Relaxed surfaces of GaIn4N5 (I-4)

Miller indices refer to the conventional cell with roughly a = 7.7 Å, c = 4.9 Å. A slab's termination, or an adsorbate's site, needn't be the most stable one. Unless it was free, the lattice is the bulk crystal's, which may come from another functional.

A (120) slab (6 Ga, 24 In and 30 N atoms), relaxed in r2SCAN:
60
Lattice="4.9021 0 0 0 17.2921 0 0 0 23.2229" pbc="T T F"
N 1.216 3.494 7.159
N 1.254 17.272 7.156
N 1.361 7.089 7.334
N 1.393 10.259 7.293
In 2.282 1.744 7.421
In 2.271 5.247 7.423
N 1.108 13.787 7.363
In 2.266 15.497 7.443
In 2.286 12.1 7.489
Ga 2.262 8.67 7.646
In 0.014 10.395 8.945
In 0.026 17.277 8.939
In 0.034 3.427 8.982
N 3.728 5.191 9.001
In 0.015 6.959 9.005
N 3.636 8.676 8.983
N 3.805 12.23 9.018
Ga 0.023 13.829 8.977
N 3.807 15.437 8.961
N 3.642 1.708 9.098
N 1.152 13.852 10.622
N 1.361 0.121 10.689
Ga 2.494 1.73 10.731
N 1.372 3.342 10.723
In 2.486 15.563 10.707
In 2.497 5.192 10.801
In 2.479 8.612 10.843
N 1.247 10.376 10.756
In 2.477 12.139 10.765
N 1.16 6.899 10.886
N 3.611 1.747 12.337
In 0.028 0.034 12.38
In 0.046 3.454 12.422
N 3.823 5.304 12.5
Ga 0.043 6.916 12.492
N 3.812 8.525 12.534
In 0.035 10.375 12.515
In 0.026 13.799 12.458
N 3.698 15.562 12.467
N 3.603 12.086 12.601
N 1.191 6.938 14.124
In 2.466 1.687 14.218
N 1.276 3.455 14.222
In 2.485 5.219 14.241
Ga 2.474 12.109 14.246
N 1.354 13.708 14.205
N 1.185 17.262 14.24
In 2.477 8.661 14.283
N 1.356 10.501 14.262
In 2.466 15.543 14.278
Ga 4.713 17.268 15.577
In 4.737 13.838 15.733
In 4.722 3.399 15.8
In 4.733 6.902 15.802
In 4.717 10.441 15.78
N 3.812 1.557 15.889
N 3.559 12.151 15.86
N 3.844 15.679 15.93
N 3.667 5.152 16.063
N 3.705 8.666 16.067

A (312) slab (6 Ga, 24 In and 30 N atoms), relaxed in r2SCAN with the first 20 atoms held:
60
Lattice="5.9924 0 0 1.9823 14.1297 0 0 0 23.2577" pbc="T T F"
N 5.053 7.8 10.632
N 2.852 2.154 10.793
Ga 1.003 2.816 10.772
N 1.023 4.781 10.768
In 5.028 5.64 10.79
In 3.005 8.5 10.755
In 6.973 11.264 10.791
N 6.984 13.414 10.772
In 4.954 14.12 10.751
N 3.058 10.66 10.894
N 6.055 2.151 12.364
In 4.008 2.851 12.486
In 1.983 5.615 12.523
N 1.994 7.765 12.503
In 5.956 8.471 12.482
N 5.837 10.635 12.524
Ga 3.987 11.297 12.503
N 4.007 13.262 12.499
In 2.02 14.121 12.521
N 4.06 5.012 12.625
N 1.063 4.916 7.159
N 2.985 10.631 7.215
N 3.036 1.926 7.306
N 6.811 13.444 7.315
In 5.217 5.799 7.444
N 5.064 7.852 7.404
In 7.084 11.404 7.449
In 1.218 2.886 7.474
In 3.139 8.597 7.482
Ga 3.191 0.109 7.613
N 4.015 13.425 8.907
In 0.015 0.021 8.976
In 4.012 2.8 9.027
N 4.001 4.939 8.998
In 1.988 5.643 8.989
N 1.841 7.799 9.019
Ga 5.985 8.469 9.005
N 5.987 10.423 9.028
In 4.012 11.283 9.002
N 6.057 2.161 9.156
N 3.022 10.624 14.107
In 0.991 2.836 14.242
N 2.997 2.121 14.253
N 0.85 4.982 14.292
Ga 4.996 5.649 14.271
N 4.992 7.604 14.251
In 3.026 8.482 14.28
In 6.976 11.305 14.282
In 4.968 14.118 14.304
N 7.008 13.459 14.357
Ga 0.182 0.135 15.669
In 4.223 2.942 15.81
In 2.18 5.788 15.794
In 6.121 8.54 15.836
In 4.094 11.448 15.801
N 4.087 4.996 15.866
N 6.016 1.953 15.961
N 5.948 10.586 16.049
N 3.8 13.474 16.005
N 2.045 7.822 16.094

A (130) slab (10 Ga, 40 In and 50 N atoms), relaxed in r2SCAN:
100
Lattice="4.9021 0 0 0 24.4547 0 0 0 26.5673" pbc="T T F"
N 3.905 23.019 7.164
N 3.712 2.204 7.528
In 4.727 0.392 7.573
N 1.184 14.35 7.563
In 2.06 12.465 7.729
In 4.73 3.931 8.015
In 2.21 16.089 8.004
N 3.839 5.782 8.194
N 1.326 17.946 8.175
Ga 4.724 7.312 8.733
N 3.881 8.958 8.667
Ga 2.212 19.482 8.691
N 1.396 21.136 8.727
In 2.505 22.906 8.765
In 0.045 10.718 8.88
N 1.212 0.173 9.218
In 2.49 1.901 9.304
N 3.585 12.38 9.266
In 4.856 14.117 9.332
N 1.3 3.667 9.561
N 3.674 15.877 9.57
In 2.475 5.429 9.826
In 4.864 17.635 9.811
N 1.207 7.146 10.049
N 3.592 19.35 10.026
In 2.492 8.868 10.293
In 4.876 21.084 10.28
N 1.344 10.649 10.65
N 3.781 22.893 10.6
Ga 0.038 -0.002 10.821
Ga 2.459 12.229 10.9
N 3.826 1.605 11.023
N 1.316 13.819 11.048
In 0.05 3.425 11.334
In 2.436 15.648 11.35
N 3.622 5.105 11.676
N 1.101 17.327 11.673
In 0.039 6.811 11.874
In 2.43 19.031 11.851
N 3.698 8.556 12.077
N 1.212 20.787 12.056
In 0.01 10.303 12.328
In 2.452 22.532 12.257
N 1.15 24.25 12.425
N 3.585 12.012 12.475
In 2.498 1.468 12.726
In 0.003 13.7 12.763
N 1.38 3.3 13.035
N 3.768 15.525 13.049
Ga 2.51 4.891 13.284
Ga 4.896 17.118 13.284
N 1.38 6.482 13.533
N 3.768 18.712 13.518
In 2.498 8.314 13.842
In 0.003 20.537 13.804
N 1.15 9.986 14.142
N 3.585 22.224 14.092
In 0.01 23.934 14.239
In 2.452 11.704 14.31
N 3.698 1.226 14.49
N 1.212 13.449 14.511
In 0.039 2.971 14.693
In 2.43 15.206 14.716
N 3.622 4.676 14.891
N 1.101 16.91 14.894
In 0.05 6.357 15.233
In 2.436 18.589 15.218
N 3.826 8.177 15.544
N 1.316 20.417 15.52
Ga 0.038 9.784 15.746
Ga 2.459 22.008 15.667
N 1.344 23.587 15.918
N 3.781 11.344 15.967
In 2.492 0.914 16.275
In 4.876 13.153 16.288
N 1.207 2.636 16.518
N 3.592 14.886 16.541
In 2.475 4.353 16.742
In 4.864 16.602 16.757
N 1.3 6.115 17.007
N 3.674 18.36 16.997
In 4.856 20.12 17.235
In 2.49 7.881 17.263
N 1.212 9.609 17.349
N 3.585 21.857 17.301
In 0.045 23.519 17.687
Ga 4.724 2.47 17.834
In 2.505 11.33 17.802
N 1.396 13.101 17.84
N 3.881 0.824 17.9
Ga 2.212 14.754 17.876
N 3.839 4 18.373
N 1.326 16.29 18.392
In 4.73 5.851 18.552
In 2.21 18.147 18.563
In 2.06 21.771 18.838
N 3.712 7.578 19.039
In 4.727 9.39 18.994
N 1.184 19.887 19.005
N 3.905 11.218 19.404

A (121) slab (4 Ga, 16 In and 20 N atoms), relaxed in r2SCAN with the first 20 atoms held:
40
Lattice="5.9924 0 0 -2.9848 8.6559 0 0 0 23.7114" pbc="T T F"
N -0.02 6.909 9.996
N 5.92 0.11 10.224
N 3.141 1.74 10.195
N -0.063 3.311 10.189
N 2.996 5.182 10.151
In 2.004 0.009 10.828
Ga 4.99 1.721 10.858
In 1.985 3.435 10.889
In -0.966 5.162 10.858
In 1.967 6.933 10.856
N 4.97 1.721 12.822
N 1.932 3.578 13.05
N -0.847 5.208 13.021
N 1.942 6.779 13.015
N -0.991 8.649 12.977
In 0.965 1.744 13.682
In 4.009 3.477 13.654
Ga 1.003 5.188 13.684
In -2.003 6.902 13.715
In 1.039 8.63 13.684
N 3.957 3.439 7.414
N 0.986 1.727 7.499
N 0.93 5.312 7.6
N -1.843 6.923 7.596
N 0.952 8.479 7.565
In 3.019 1.662 7.929
In -0.022 3.486 7.934
In 2.993 5.214 7.893
Ga 0 6.907 7.992
In 2.995 8.623 7.959
N 0.946 5.227 15.676
N 4.117 0.014 15.904
N 0.957 1.61 15.935
N 3.948 3.454 15.917
N -2.016 7.07 15.972
Ga 5.97 0.011 16.157
In 0.014 3.467 16.388
In 2.945 5.26 16.374
In 3 1.67 16.844
In 0.06 6.947 16.849
